Relaxed structures from a DFT study of these cases:
- an O vacancy with 2 N in place of 2 O beside it near the interface of amorphous HfO2 on amorphous InGa3Zn2O8
- an O vacancy near the interface of amorphous HfO2 on amorphous InGa3Zn2O8

They can include metastable forms and reference structures, such as a clean host or a free molecule. Learned potentials proposed many of the starting structures, and made any amorphous part.

A periodic cell (Ga30Hf40In10N2O157Zn20, charge +1, net moment 1 μB), relaxed in r2SCAN:
259
Lattice="11 0 0 0 11 0 0 0 25.96" pbc="T T T"
O 6.269 8.398 0.019
Ga 0.843 4.852 0.19
O 0.617 1.332 0.359
Ga 1.803 9.35 0.539
O 4.499 5.74 0.733
O 4.266 10.975 0.663
O 0.532 8.039 0.813
O 3.435 8.448 0.919
Zn 4.755 1.879 0.969
O 10.254 5.829 0.952
In 9.73 2.416 1.081
O 7.679 9.959 1.338
Zn 7.268 0.845 1.726
O 1.818 5.493 1.684
O 7.171 5.851 1.701
Zn 7.069 7.959 1.789
In 9.774 9.808 1.83
O 1.028 10.354 1.925
Ga 1.398 1.276 2.113
O 6.204 2.596 2.135
Zn 5.704 4.56 2.065
Ga 4.489 9.749 2.094
O 3.15 2.011 2.171
Ga 0.501 6.764 2.27
O 9.03 7.775 2.32
O 0.59 3.013 2.382
O 9.337 0.849 2.477
O 8.891 3.702 2.536
Ga 8.893 5.585 2.504
In 3.461 6.741 2.467
Zn 2.624 3.824 2.695
O 5.222 8.048 2.869
O 5.766 0.026 2.998
O 1.703 7.831 3.172
O 4.247 4.86 3.375
O 3.335 10.144 3.479
Zn 7.546 2.855 3.597
O 10.583 5.78 3.561
Zn 4.064 0.994 3.677
Ga 1.496 9.638 3.725
Ga 0.175 4.053 3.886
O 10.326 9.607 3.989
O 1.177 0.718 4.056
O 8.162 6.021 4.263
In 10.096 0.772 4.506
In 9.079 7.906 4.475
Ga 6.749 10.588 4.468
O 1.907 4.254 4.574
Ga 5.469 7.812 4.716
O 7.112 8.823 4.688
O 3.487 6.848 4.872
O 8.039 0.884 4.958
O 10.254 2.934 5.022
O 6.629 3.501 5.102
Ga 3.496 4.992 5.174
O 3.715 1.902 5.275
Ga 7.232 5.14 5.528
O 1.652 9.3 5.609
O 5.894 6.362 5.728
O 5.902 0.139 6.014
In 1.955 1.097 5.999
Ga 2.786 7.987 6.11
Zn 5.103 2.815 6.173
O 9.753 7.84 6.445
O 4.611 8.598 6.381
O 10.846 0.263 6.563
Zn 0.018 9.267 6.673
Ga 7.489 0.986 6.779
Ga 10.545 3.313 6.788
O 4.113 4.446 6.861
Ga 4.79 10.274 7.157
O 1.165 2.578 7.266
O 10.543 5.063 7.298
O 7.931 5.168 7.266
Zn 5.693 7.131 7.44
O 3.088 10.93 7.425
O 9.182 2.227 7.546
O 6.375 2.249 7.563
Ga 9.153 6.56 7.618
O 2.117 7.351 7.707
O 8.364 10.66 7.82
Ga 9.974 0.555 8.228
Zn 0.965 5.835 8.201
O 7.423 7.572 8.301
In 7.812 3.517 8.574
O 0.441 9.754 8.665
O 5.827 10.33 8.671
Ga 4.193 4.541 8.796
O 4.633 6.471 8.945
Ga 7.508 9.348 8.933
Ga 2.259 10.187 8.906
Zn 1.9 2.393 8.953
Zn 5.547 1.395 9.184
O 3.876 2.727 9.162
O 10.277 6.892 9.175
Ga 2.916 7.277 9.442
O 2.395 5.332 9.525
O 3.582 9.05 9.532
O 6.167 4.454 9.751
O 2.098 0.618 10.005
O 7.32 1.86 9.95
O 9.99 0.945 10.062
Ga 10.794 8.666 10.062
In 6.418 6.554 10.233
O 9.006 9.249 10.198
O 8.976 4.145 10.297
O 1.117 2.909 10.642
Ga 9.664 5.854 10.626
O 1.445 7.806 10.595
O 6.502 8.769 10.581
Ga 4.916 9.796 10.708
O 4.992 0.629 10.893
Ga 8.397 0.888 11.06
Zn 0.598 0.45 11.186
Zn 7.014 3.494 11.228
Ga 1.828 4.516 11.231
O 8.246 6.769 11.24
In 3.415 1.869 11.259
O 3.626 3.96 11.561
O 0.112 5.223 11.556
In 10.195 3.127 11.836
Ga 8.048 8.688 11.779
O 5.287 6.476 11.945
O 0.189 9.614 11.878
O 7.918 10.634 12.303
O 4.462 9.244 12.392
N 7.83 2.303 12.464
Ga 1.271 8.046 12.486
Ga 4.113 5.311 12.67
O 10.778 1.307 12.769
O 2.393 6.31 12.83
O 2.664 0.843 12.903
O 1.398 3.685 13.186
O 10.726 7.285 13.151
Zn 5.676 7.945 13.224
Zn 10.252 10.367 13.431
O 7.596 8.139 13.466
O 9.79 4.143 13.661
Zn 3.439 10.152 13.652
Hf 0.321 5.498 13.758
Hf 7.3 0.78 14.124
Hf 1.413 1.912 14.054
O 2.095 8.587 14.13
N 4.432 5.235 14.471
O 5.572 2.077 14.648
Zn 8.427 6.872 14.659
O 8.864 10.662 14.776
Hf 3.236 6.896 14.863
O 7.523 5.006 15.015
O 4.911 8.045 15.018
O 0.517 10.915 15.04
Hf 5.822 4.033 15.156
O 8.332 2.119 15.288
O 6.033 10.66 15.294
O 1.634 5.641 15.352
O 2.816 2.324 15.504
O 10.08 5.921 15.467
O 3.273 10.544 15.539
O 0.103 2.404 15.589
Hf 9.256 3.989 15.697
Hf 9.867 0.862 16.079
Hf 4.503 1.014 16.104
Hf 1.507 9.503 16.147
O 7.784 7.681 16.349
Hf 6.108 8.896 16.493
O 2.607 7.683 16.677
O 10.915 8.133 16.679
Hf 0.645 6.25 17.035
Hf 1.746 3.062 17.125
O 5.548 4.122 17.077
O 10.935 4.189 17.083
O 8.388 4.466 17.505
O 10.14 10.433 17.489
O 5.875 1.286 17.587
O 5.373 7.258 17.624
O 9.422 1.917 17.833
Hf 9.114 8.54 17.754
O 7.504 9.809 17.834
O 3.461 2.016 17.896
O 2.146 10.134 17.882
O 2.153 4.89 18.01
Hf 6.824 5.8 17.95
O 4.923 9.779 17.977
O 0.977 1.779 18.441
Hf 3.597 8.164 18.489
Hf 5.243 2.922 18.804
O 8.175 6.987 18.825
Hf 9.942 3.745 18.864
O 10.68 5.861 18.874
O 1.592 7.601 19.033
Hf 6.364 0.005 19.207
Hf 10.015 0.497 19.224
Hf 2.628 0.569 19.303
O 6.006 4.893 19.485
O 10.093 8.53 19.548
O 3.759 6.542 19.729
O 6.876 2.18 19.778
Hf 1.721 5.694 19.914
O 4.591 0.99 19.975
O 3.188 9.519 20.12
O 8.32 10.868 20.118
O 8.716 4.615 20.171
O 0.717 10.881 20.164
O 0.633 3.954 20.254
O 9.789 2.17 20.422
O 4.172 3.489 20.443
Hf 9.438 6.559 20.474
Hf 0.912 8.857 20.552
O 6.107 9.796 20.923
O 2.311 1.697 21.095
Hf 4.683 5.372 21.216
Hf 7.577 3.307 21.306
O 0.368 6.85 21.28
O 8.057 7.746 21.374
Hf 0.494 2.356 21.511
O 2.581 5.586 21.749
Hf 8.064 9.691 21.822
Hf 4.332 9.088 21.872
O 10.247 9.532 21.941
Hf 4.169 2.051 21.999
O 6.592 4.932 22.015
O 5.271 7.223 22.03
O 2.259 8.465 22.162
O 9.101 5.693 22.432
O 4.186 0.002 22.516
O 6.193 2.169 22.492
O 8.673 2.836 22.938
O 4.202 4.003 22.911
Hf 7.208 6.708 22.952
O 0.434 3.518 23.111
Hf 1.6 6.784 23.084
O 0.4 0.966 23.207
O 7.171 8.745 23.511
O 8.643 10.801 23.509
Hf 10.639 10.186 23.758
Hf 9.613 4.416 23.889
O 3.135 1.74 24.013
O 0.276 8.221 23.959
O 4.261 8.954 24.017
Hf 7.082 2.203 24.401
O 3.082 6.383 24.404
O 0.286 5.808 24.518
O 5.772 5.985 24.471
Hf 1.235 2.204 24.645
Hf 3.895 10.889 24.558
O 6.038 0.329 24.685
O 8.473 6.549 24.71
Hf 4.115 4.498 24.803
O 1.896 10.294 24.941
O 7.998 3.926 25.072
Hf 7.47 9.981 25.169
O 5.396 3.009 25.399
Hf 10.165 7.374 25.404
Hf 4.614 7.478 25.353
O 10.647 3.501 25.519
O 2.302 3.837 25.468
O 9.579 9.426 25.521
Zn 7.171 5.49 25.802
O 8.181 1.272 25.888

A periodic cell (Ga30Hf40In10N2O157Zn20, charge +2), relaxed in r2SCAN:
259
Lattice="11 0 0 0 11 0 0 0 25.96" pbc="T T T"
O 6.319 8.371 -0.002
Ga 0.892 4.811 0.214
O 0.663 1.315 0.356
Ga 1.835 9.338 0.543
O 4.542 5.721 0.734
O 4.281 10.977 0.658
O 0.504 8.082 0.862
O 3.472 8.442 0.9
Zn 4.793 1.869 0.991
O 10.313 5.811 0.952
In 9.747 2.437 1.075
O 7.723 9.935 1.318
Zn 7.31 0.829 1.714
O 1.867 5.505 1.682
O 7.197 5.845 1.714
Zn 7.092 7.952 1.776
In 9.83 9.77 1.797
O 1.102 10.365 1.926
Ga 1.442 1.293 2.099
O 6.24 2.618 2.143
Zn 5.726 4.563 2.071
Ga 4.515 9.772 2.096
O 3.193 2.03 2.188
O 0.625 3.045 2.341
Ga 0.543 6.766 2.278
O 9.02 7.746 2.333
O 9.375 0.833 2.412
In 3.502 6.764 2.449
Ga 8.909 5.604 2.544
O 8.922 3.712 2.562
Zn 2.673 3.841 2.705
O 5.255 8.074 2.86
O 5.79 0.057 2.958
O 1.755 7.846 3.156
O 4.273 4.913 3.391
O 3.386 10.16 3.509
Zn 7.552 2.875 3.628
O 10.609 5.804 3.562
Zn 4.075 1.018 3.718
Ga 1.539 9.656 3.713
Ga 0.196 4.073 3.846
O 10.329 9.621 3.944
O 1.194 0.763 4.022
O 8.191 6.028 4.318
In 10.094 0.802 4.418
In 9.051 7.952 4.474
Ga 6.751 10.657 4.456
O 1.92 4.282 4.569
Ga 5.459 7.876 4.719
O 7.101 8.898 4.716
O 8.017 1.016 4.846
O 3.504 6.925 4.902
O 10.299 2.974 5.008
O 6.652 3.532 5.166
Ga 3.481 5.077 5.158
O 3.686 1.978 5.293
Ga 7.231 5.189 5.597
O 1.642 9.33 5.586
O 5.913 6.445 5.75
O 5.854 0.314 5.934
In 1.884 1.232 5.973
Ga 2.788 8.057 6.143
Zn 5.055 2.926 6.197
O 10.817 0.3 6.418
O 9.717 7.917 6.441
O 4.596 8.723 6.365
Zn 0.026 9.297 6.642
Ga 7.446 1.259 6.659
Ga 10.472 3.462 6.764
O 4.08 4.57 6.853
Ga 4.703 10.45 7.05
O 1.001 2.583 7.333
O 7.916 5.236 7.35
O 2.996 0.037 7.416
O 9.053 2.388 7.43
O 10.531 5.181 7.357
Zn 5.623 7.242 7.438
O 6.326 2.382 7.621
Ga 9.092 6.674 7.633
O 8.251 10.853 7.665
O 2.089 7.483 7.756
Ga 9.929 0.693 7.98
Zn 0.95 5.971 8.237
O 7.366 7.708 8.24
O 0.358 9.84 8.603
O 5.708 10.477 8.592
In 7.779 3.606 8.742
Ga 7.327 9.5 8.711
Ga 4.29 4.706 8.764
Zn 2.047 2.652 8.854
Ga 2.145 10.353 8.935
O 4.579 6.647 8.968
Zn 5.442 1.5 9.136
O 3.923 2.917 9.122
O 10.17 7.067 9.202
Ga 2.825 7.436 9.537
O 2.35 5.541 9.647
O 6.072 4.582 9.706
O 3.44 9.215 9.65
O 9.925 1.146 9.751
O 1.929 0.827 9.943
Ga 10.639 8.843 10.004
O 8.734 9.681 10.021
O 7.248 1.995 10.149
In 6.357 6.656 10.258
O 8.959 4.24 10.414
O 6.344 8.875 10.523
Ga 8.378 0.586 10.571
O 1.492 3.161 10.682
Ga 9.592 5.953 10.652
O 1.291 8.008 10.682
O 4.826 0.774 10.826
Ga 4.814 9.934 10.758
Zn 0.397 1.473 10.952
O 8.225 7.033 11.133
Zn 6.078 3.223 11.322
Ga 1.652 4.855 11.342
In 3.211 1.928 11.354
O 0.015 5.623 11.707
Ga 7.919 8.901 11.652
O 4.253 3.674 11.808
O 10.561 9.487 11.848
O 5.288 6.576 12.024
O 7.822 10.925 12.189
In 8.923 3.161 12.295
O 10.325 1.556 12.545
Ga 0.816 8.224 12.496
O 4.561 9.591 12.54
O 2.491 5.994 12.638
Ga 4.239 5.257 12.689
O 2.249 0.885 12.88
N 6.948 2.732 12.986
Zn 5.647 8.123 13.203
Zn 9.792 10.715 13.152
O 1.102 3.711 13.254
O 7.557 8.408 13.358
O 10.588 7.372 13.601
Zn 3.137 10.261 13.579
O 9.33 4.51 13.754
Hf 0.132 5.417 13.848
O 2.048 8.52 13.853
Hf 6.915 0.856 14.109
Hf 1.047 1.943 14.133
Zn 8.872 7.537 14.474
N 4.444 5.216 14.564
O 8.561 10.786 14.68
Hf 3.106 6.964 14.768
O 5.128 1.806 14.897
O 4.926 7.84 14.976
O 0.262 0.011 15.051
O 10.342 2.427 15.2
Hf 5.795 3.739 15.166
O 1.618 5.679 15.276
O 5.914 10.449 15.299
O 7.779 2.188 15.436
O 2.966 10.499 15.495
O 2.237 2.418 15.625
O 7.249 5.016 15.644
O 10.112 5.761 15.711
Hf 9.101 3.998 15.838
Hf 9.549 0.821 16.056
O 7.973 7.825 16.137
Hf 1.246 9.597 16.278
Hf 4.475 0.524 16.374
Hf 6.167 8.739 16.439
O 2.552 7.737 16.586
O 10.896 8.023 16.716
O 0.051 3.909 17.115
O 5.401 3.867 17.085
Hf 0.684 6.152 17.051
Hf 1.889 3.035 17.428
O 10.198 10.342 17.405
O 5.443 7.178 17.595
O 5.98 1.113 17.68
O 8.443 4.252 17.723
O 4.753 9.739 17.656
Hf 6.818 5.577 17.784
Hf 9.108 8.433 17.781
O 3.507 1.778 17.938
O 9.402 1.777 17.875
O 7.448 9.656 17.91
O 2.257 4.954 18.002
O 2.052 10.099 17.954
Hf 3.598 8.079 18.416
O 0.974 1.644 18.588
O 8.21 6.806 18.678
Hf 5.317 2.767 18.841
Hf 10.036 3.582 18.91
O 10.743 5.725 18.875
O 1.634 7.538 19.028
Hf 10.188 0.397 19.192
Hf 6.547 10.986 19.315
Hf 2.707 0.424 19.427
O 6.081 4.723 19.423
O 10.119 8.421 19.556
O 3.824 6.472 19.694
O 6.983 2.063 19.831
Hf 1.777 5.64 19.939
O 4.691 0.903 20.031
O 3.348 9.425 20.061
O 8.473 10.776 20.12
O 0.803 3.833 20.209
O 8.863 4.489 20.266
O 0.803 10.748 20.271
O 9.893 2.042 20.444
O 4.197 3.406 20.433
Hf 9.456 6.453 20.443
Hf 0.922 8.738 20.581
O 6.205 9.741 20.951
O 2.388 1.592 21.135
Hf 4.747 5.304 21.168
Hf 7.633 3.248 21.333
O 0.398 6.738 21.283
O 8.075 7.655 21.315
Hf 0.572 2.272 21.528
O 2.663 5.545 21.75
Hf 8.17 9.596 21.827
Hf 4.414 9.015 21.867
Hf 4.235 1.996 22.03
O 6.641 4.882 21.983
O 5.321 7.154 22.017
O 10.312 9.392 21.978
O 2.322 8.388 22.118
O 6.245 2.118 22.514
O 9.138 5.671 22.454
O 4.236 10.935 22.515
O 4.265 3.96 22.904
Hf 7.256 6.651 22.948
O 8.72 2.793 22.962
O 0.483 3.475 23.096
Hf 1.664 6.722 23.097
O 0.456 0.918 23.216
O 7.244 8.681 23.493
O 8.719 10.738 23.493
Hf 10.72 10.127 23.775
Hf 9.667 4.375 23.891
O 3.193 1.696 24.013
O 0.392 8.175 23.998
O 4.306 8.897 24.007
Hf 7.118 2.175 24.422
O 3.136 6.337 24.407
O 0.34 5.759 24.517
O 5.827 5.94 24.471
Hf 3.94 10.835 24.553
O 6.085 0.282 24.682
Hf 1.29 2.172 24.65
O 8.521 6.521 24.722
Hf 4.168 4.46 24.793
O 1.927 10.262 24.93
O 8.057 3.893 25.094
Hf 7.527 9.944 25.145
O 5.443 2.977 25.405
Hf 10.223 7.321 25.402
Hf 4.666 7.436 25.357
O 10.699 3.472 25.514
O 2.354 3.804 25.473
O 9.629 9.386 25.502
Zn 7.23 5.461 25.818
O 8.22 1.24 25.884

A periodic cell (Ga30Hf40In10N2O157Zn20, charge +2), relaxed in r2SCAN:
259
Lattice="11 0 0 0 11 0 0 0 25.96" pbc="T T T"
O 6.309 8.398 0.017
Ga 0.862 4.855 0.205
O 0.612 1.315 0.339
Ga 1.824 9.344 0.542
O 4.51 5.745 0.739
O 4.288 10.984 0.669
O 0.588 8.006 0.793
O 3.463 8.46 0.924
Zn 4.768 1.889 0.984
O 10.264 5.83 0.952
In 9.714 2.438 1.065
O 7.689 9.965 1.352
Zn 7.271 0.854 1.733
O 1.829 5.508 1.695
O 7.183 5.87 1.706
Zn 7.089 7.973 1.794
In 9.784 9.832 1.831
O 1.031 10.354 1.915
Ga 1.393 1.288 2.09
O 6.218 2.614 2.15
Zn 5.719 4.572 2.078
Ga 4.511 9.765 2.101
O 3.149 2.018 2.162
O 0.585 3.027 2.343
Ga 0.503 6.777 2.276
O 9.059 7.791 2.32
O 9.343 0.87 2.466
Ga 8.897 5.6 2.513
In 3.464 6.77 2.461
O 8.905 3.717 2.555
Zn 2.623 3.834 2.667
O 5.244 8.068 2.867
O 5.77 0.051 3.003
O 1.696 7.857 3.177
O 4.239 4.883 3.361
O 3.345 10.155 3.48
Zn 7.568 2.845 3.619
O 10.578 5.797 3.562
Zn 4.05 1.01 3.676
Ga 1.502 9.669 3.715
Ga 0.15 4.058 3.845
O 1.182 0.749 4.039
O 10.323 9.642 3.995
O 8.156 6.053 4.273
In 10.099 0.799 4.487
O 1.881 4.252 4.54
In 9.081 7.937 4.468
Ga 6.757 10.633 4.475
Ga 5.488 7.849 4.711
O 7.121 8.868 4.703
O 3.48 6.891 4.85
O 8.036 0.958 4.928
O 10.241 2.949 4.999
O 6.624 3.524 5.108
Ga 3.444 5.037 5.115
O 3.709 1.925 5.274
Ga 7.216 5.17 5.528
O 1.654 9.361 5.599
O 5.875 6.389 5.721
O 5.914 0.218 6.011
In 1.935 1.157 5.995
Ga 2.792 8.048 6.074
Zn 5.083 2.866 6.152
O 9.744 7.896 6.441
O 4.614 8.644 6.368
O 10.846 0.32 6.55
Zn 0.013 9.322 6.64
Ga 7.506 1.096 6.758
Ga 10.506 3.368 6.756
O 4.037 4.495 6.794
Ga 4.787 10.335 7.121
O 10.493 5.126 7.223
O 1.128 2.645 7.26
O 7.882 5.207 7.281
Zn 5.658 7.141 7.438
O 3.089 10.987 7.422
O 9.149 2.276 7.53
O 6.356 2.333 7.571
Ga 9.095 6.616 7.587
O 2.126 7.415 7.677
O 8.352 10.735 7.785
Zn 0.889 5.962 8.104
Ga 9.972 0.602 8.213
O 7.397 7.616 8.255
In 7.82 3.583 8.624
O 0.451 9.802 8.631
O 5.806 10.362 8.646
Ga 3.929 4.627 8.666
O 4.601 6.444 8.949
Ga 7.482 9.398 8.852
Ga 2.26 10.261 8.902
Zn 1.752 2.467 8.98
Zn 5.544 1.479 9.132
O 3.799 2.833 9.103
O 10.254 6.928 9.133
Ga 2.882 7.344 9.424
O 2.286 5.417 9.467
O 3.549 9.103 9.583
O 7.317 1.872 9.936
O 2.046 0.696 9.996
O 6.351 4.494 9.951
Ga 10.766 8.701 9.986
O 10.029 0.992 10.058
O 8.993 9.329 10.098
In 6.42 6.576 10.234
O 9.137 4.105 10.252
O 6.5 8.8 10.524
Ga 9.665 5.844 10.571
O 1.389 7.837 10.57
O 1.164 3.032 10.714
Ga 4.948 9.877 10.672
O 4.934 0.72 10.774
Ga 8.411 0.888 11.007
Zn 0.606 0.447 11.226
In 3.397 2.017 11.158
O 8.286 6.824 11.182
Zn 7.138 3.475 11.335
Ga 1.81 4.703 11.256
O 3.612 4.101 11.514
O 0.075 5.34 11.626
Ga 8.067 8.748 11.668
O 0.113 9.609 11.836
In 10.239 3.074 11.874
O 5.275 6.668 11.949
O 7.914 10.655 12.255
O 4.634 9.459 12.436
N 8.045 2.262 12.454
Ga 1.206 8.076 12.459
Ga 4.128 5.457 12.58
O 2.323 6.338 12.696
O 2.851 1.019 12.883
O -0.001 1.335 12.878
Zn 5.783 8.1 13.219
O 1.401 3.773 13.265
O 10.7 7.386 13.355
O 7.703 8.245 13.383
Zn 10.264 10.411 13.425
Zn 3.437 10.274 13.605
O 9.744 4.114 13.666
Hf 0.256 5.472 13.78
O 2.169 8.655 14
Hf 7.369 0.815 14.1
Hf 1.69 2.043 14.111
N 4.273 5.293 14.404
Zn 9.056 7.537 14.569
O 5.632 1.859 14.801
Hf 3.178 7.036 14.811
O 8.839 10.659 14.779
O 6.96 4.554 14.964
O 5.001 7.912 14.982
O 0.341 10.59 15.046
O 8.503 2.089 15.281
O 1.605 5.775 15.285
O 6.137 10.466 15.266
Hf 5.165 3.752 15.365
O 3.059 10.786 15.446
O 3.106 2.855 15.484
Hf 8.763 4.119 15.513
O 9.961 5.877 15.453
O 0.621 1.975 15.819
Hf 9.953 0.824 16.087
O 8.022 7.81 16.213
Hf 1.481 9.481 16.216
Hf 4.721 0.559 16.304
Hf 6.243 8.754 16.452
O 2.716 7.785 16.632
O 10.926 8.044 16.717
O 10.914 4.045 16.964
Hf 0.51 6.077 16.979
Hf 1.828 2.998 17.197
O 5.36 4.121 17.271
O 8.306 4.442 17.473
O 10.118 10.397 17.538
O 4.809 9.835 17.582
O 6.032 1.253 17.693
O 5.481 7.249 17.672
Hf 9.144 8.524 17.825
O 3.5 1.846 17.877
O 9.49 1.859 17.858
O 2.098 4.896 17.948
O 2.11 10.153 17.923
O 7.438 9.687 17.971
Hf 6.778 5.679 18.098
Hf 3.635 8.143 18.482
O 1.026 1.792 18.632
Hf 9.972 3.693 18.797
O 10.678 5.822 18.839
O 8.17 6.936 18.803
Hf 5.253 2.82 18.908
O 1.671 7.62 19.078
Hf 6.543 0.048 19.336
Hf 10.144 0.512 19.261
Hf 2.68 0.53 19.366
O 6.077 4.751 19.643
O 10.119 8.45 19.604
O 3.813 6.442 19.664
O 6.951 2.134 19.867
Hf 1.762 5.697 19.891
O 4.665 0.968 20.01
O 8.729 4.573 20.1
O 3.408 9.493 20.066
O 0.658 3.977 20.234
O 0.799 10.802 20.216
O 8.448 10.854 20.166
O 9.836 2.172 20.449
O 4.131 3.456 20.473
Hf 9.456 6.496 20.469
Hf 0.907 8.805 20.595
O 6.205 9.806 20.974
O 2.352 1.656 21.149
Hf 7.627 3.34 21.348
Hf 4.684 5.337 21.265
O 0.386 6.795 21.287
O 8.11 7.708 21.389
Hf 0.55 2.401 21.506
O 2.612 5.59 21.736
Hf 4.405 9.08 21.881
Hf 8.159 9.655 21.869
O 5.306 7.208 22.013
O 10.304 9.499 21.985
Hf 4.189 2.043 22.063
O 6.594 4.913 22.097
O 2.318 8.443 22.125
O 9.101 5.602 22.386
O 6.21 2.182 22.517
O 4.22 10.99 22.532
O 4.202 4.004 22.943
O 8.684 2.832 22.989
Hf 7.241 6.685 22.958
O 0.463 3.536 23.118
Hf 1.637 6.772 23.093
O 0.429 0.978 23.21
O 7.235 8.724 23.531
O 8.706 10.785 23.537
Hf 10.708 10.195 23.796
Hf 9.626 4.421 23.925
O 3.165 1.73 24.039
O 0.332 8.216 23.97
O 4.294 8.941 24.023
Hf 7.094 2.205 24.421
O 3.119 6.382 24.402
O 0.32 5.804 24.522
O 5.808 5.99 24.492
Hf 1.253 2.211 24.647
Hf 3.921 10.874 24.57
O 6.062 0.32 24.683
O 8.54 6.474 24.675
Hf 4.133 4.504 24.842
O 1.911 10.282 24.938
O 8.043 3.892 25.151
Hf 7.505 9.993 25.181
O 5.416 3.013 25.417
Hf 10.202 7.372 25.405
Hf 4.652 7.479 25.367
O 10.68 3.501 25.524
O 2.326 3.836 25.495
O 9.62 9.417 25.546
Zn 7.205 5.48 25.812
O 8.19 1.242 25.894
